Relaxed surfaces of KTi3N4 (R-3m)

Miller indices refer to the conventional cell with roughly a = 3.0 Å, c = 33.5 Å. A slab's termination, or an adsorbate's site, needn't be the most stable one. Unless it was free, the lattice is the bulk crystal's, which may come from another functional.

A (01-18) slab (5 K, 20 N and 15 Ti atoms), relaxed in PBEsol:
40
Lattice="3.0078 0 0 0 13.1215 0 0 0 25.1372" pbc="T T F"
K 1.504 6.354 7.564
N 0 3.891 7.751
Ti 1.504 2.786 8.083
N 0 1.06 8.159
N 0 11.381 8.313
N 0 8.589 8.431
Ti 1.504 12.836 8.378
Ti 1.504 9.857 8.517
N 1.504 2.661 10.033
K 0 4.937 10.218
Ti 0 1.42 10.303
N 1.504 12.929 10.321
Ti 0 8.312 10.449
N 1.504 9.935 10.467
Ti 0 11.419 10.467
N 1.504 7.087 10.642
N 0 1.242 12.264
N 0 11.533 12.54
Ti 1.504 13.099 12.484
K 1.504 3.469 12.569
N 0 8.527 12.597
Ti 1.504 10.03 12.569
Ti 1.504 6.961 12.653
N 0 5.696 12.874
N 1.504 12.973 14.495
Ti 0 8.64 14.671
N 1.504 10.125 14.67
Ti 0 11.748 14.688
Ti 0 5.519 14.834
N 1.504 7.131 14.816
K 0 2.002 14.919
N 1.504 4.277 15.104
Ti 1.504 10.203 16.62
N 0 11.471 16.706
Ti 1.504 7.224 16.759
N 0 8.679 16.824
N 0 5.879 16.978
Ti 1.504 4.153 17.054
N 0 3.047 17.386
K 1.504 0.585 17.573

A (0001) slab (2 K, 8 N and 6 Ti atoms), relaxed in PBEsol:
16
Lattice="3.0078 0 0 0 5.2096 0 0 0 26.6922" pbc="T T F"
K 0 5.186 7.91
N 1.504 0.855 9.872
N 0 3.488 9.902
Ti 0 1.755 10.765
Ti 1.504 4.333 10.82
N 1.504 2.6 12.148
N 0 0.004 12.163
Ti 1.504 0.868 13.346
Ti 0 3.473 13.346
N 0 1.732 14.529
N 1.504 4.347 14.544
Ti 1.504 2.613 15.873
Ti 0 5.191 15.927
N 1.504 0.881 16.82
N 0 3.458 16.791
K 0 1.76 18.782

A (0 1 -1 11) slab (12 K, 48 N and 36 Ti atoms), relaxed in PBEsol:
96
Lattice="6.0155 0 0 1.5039 14.6678 0 0 0 27.4215" pbc="T T F"
K 6.016 0.785 7.178
N 1.493 2.349 8.464
N 4.523 2.349 8.463
Ti 3.007 3.552 8.705
N 1.504 5.102 8.725
N 4.512 5.101 8.728
Ti 6.016 3.634 8.753
Ti 3.008 6.503 9.022
Ti 6.016 6.54 9.021
N 1.5 7.884 9.005
N 4.515 7.884 9.002
N 1.505 10.721 9.017
N 4.511 10.716 9.027
Ti 3.008 9.567 9.193
Ti 6.016 9.57 9.197
K 3.03 13.039 9.316
K 5.992 13.044 9.318
N 6.016 0.466 10.335
Ti 1.507 1.699 10.344
Ti 4.508 1.705 10.343
N 3.008 0.473 10.38
N 3.008 3.324 10.647
N 6.015 3.332 10.668
Ti 1.511 4.814 10.869
Ti 4.504 4.817 10.867
N 3.008 6.32 10.963
N 6.015 6.317 10.958
N 3.007 9.17 11.099
N 6.016 9.171 11.104
Ti 1.506 7.895 11.188
Ti 4.51 7.894 11.189
K 1.502 11.377 11.639
K 4.512 11.37 11.65
Ti 3.011 0.029 12.342
Ti 6.012 0.032 12.344
N 3.006 13.458 12.345
N 6.017 13.461 12.338
N 1.503 1.643 12.567
N 4.513 1.636 12.575
Ti 3.005 3.083 12.722
Ti 6.017 3.109 12.708
N 1.504 4.57 12.944
N 4.511 4.568 12.938
Ti 3.007 6.123 13.096
Ti 6.017 6.149 13.121
N 1.499 7.425 13.099
N 4.516 7.425 13.097
K 3.006 9.575 13.712
K 6.017 9.584 13.71
N 1.508 11.734 14.323
N 4.507 11.734 14.324
Ti 3.006 13.01 14.301
Ti 6.016 13.036 14.325
N 1.504 14.589 14.477
N 4.512 14.591 14.483
Ti 1.502 1.382 14.714
Ti 4.514 1.408 14.7
N 3.007 2.855 14.846
N 6.016 2.848 14.854
Ti 1.508 4.459 15.078
Ti 4.509 4.462 15.08
N 3.006 5.698 15.084
N 6.017 5.701 15.077
K 1.506 7.782 15.782
K 4.511 7.789 15.771
Ti 1.502 11.264 16.234
Ti 4.513 11.265 16.233
N 3.007 9.988 16.317
N 6.016 9.989 16.322
N 3.008 12.842 16.463
N 6.015 12.839 16.458
Ti 1.496 14.345 16.552
Ti 4.519 14.342 16.555
N 1.504 1.159 16.754
N 4.511 1.168 16.774
N 4.512 4.018 17.041
Ti 3.011 2.787 17.079
Ti 6.012 2.792 17.078
N 1.504 4.025 17.087
K 3.031 6.115 18.104
K 5.993 6.12 18.106
Ti 3.007 9.589 18.225
Ti 6.016 9.592 18.228
N 1.503 8.438 18.404
N 4.512 8.443 18.394
N 1.508 11.275 18.417
N 4.508 11.275 18.42
Ti 3.007 12.619 18.401
Ti 6.015 12.656 18.399
Ti 1.503 0.858 18.669
Ti 4.512 0.939 18.717
N 1.504 14.057 18.697
N 4.511 14.058 18.693
N 2.997 2.143 18.958
N 6.026 2.142 18.957
K 1.504 3.707 20.244

A (01-15) slab (5 K, 20 N and 15 Ti atoms), relaxed in PBEsol with the first 15 atoms held:
40
Lattice="3.0078 0 0 1.5039 11.9487 0 0 0 27.6437" pbc="T T F"
N 3.008 0.283 11.743
Ti 3.008 10.679 12.07
N 1.504 9.478 12.533
N 1.504 4.956 12.634
K 3.008 7.217 12.583
Ti 3.008 3.754 13.097
N 1.504 2.202 13.423
Ti 3.008 0.769 13.797
N 3.008 11.285 14.17
Ti 1.504 9.733 14.497
K 1.504 6.27 15.01
N 3.008 8.531 14.96
N 3.008 4.009 15.06
Ti 1.504 2.808 15.524
N 3.008 1.255 15.85
N 1.504 6.439 7.614
Ti 3.008 5.545 8.183
N 1.504 3.913 8.684
Ti 3.008 2.697 9.144
N 1.504 1.248 9.368
K 1.504 8.346 9.401
Ti 1.504 11.765 9.849
N 3.008 10.538 10.059
N 3.008 5.932 10.174
Ti 1.504 4.823 10.657
N 3.008 3.152 11.025
Ti 1.504 1.717 11.456
Ti 3.008 11.765 16.151
N 1.504 10.307 16.589
Ti 3.008 8.732 16.902
N 1.504 7.555 17.468
N 1.504 2.963 17.552
Ti 3.008 1.724 17.743
K 3.008 5.177 17.963
N 1.504 0.285 18.256
Ti 1.504 10.821 18.462
N 3.008 9.539 18.939
Ti 1.504 7.981 19.359
N 3.008 7.065 20.128
K 1.504 5.899 21.852
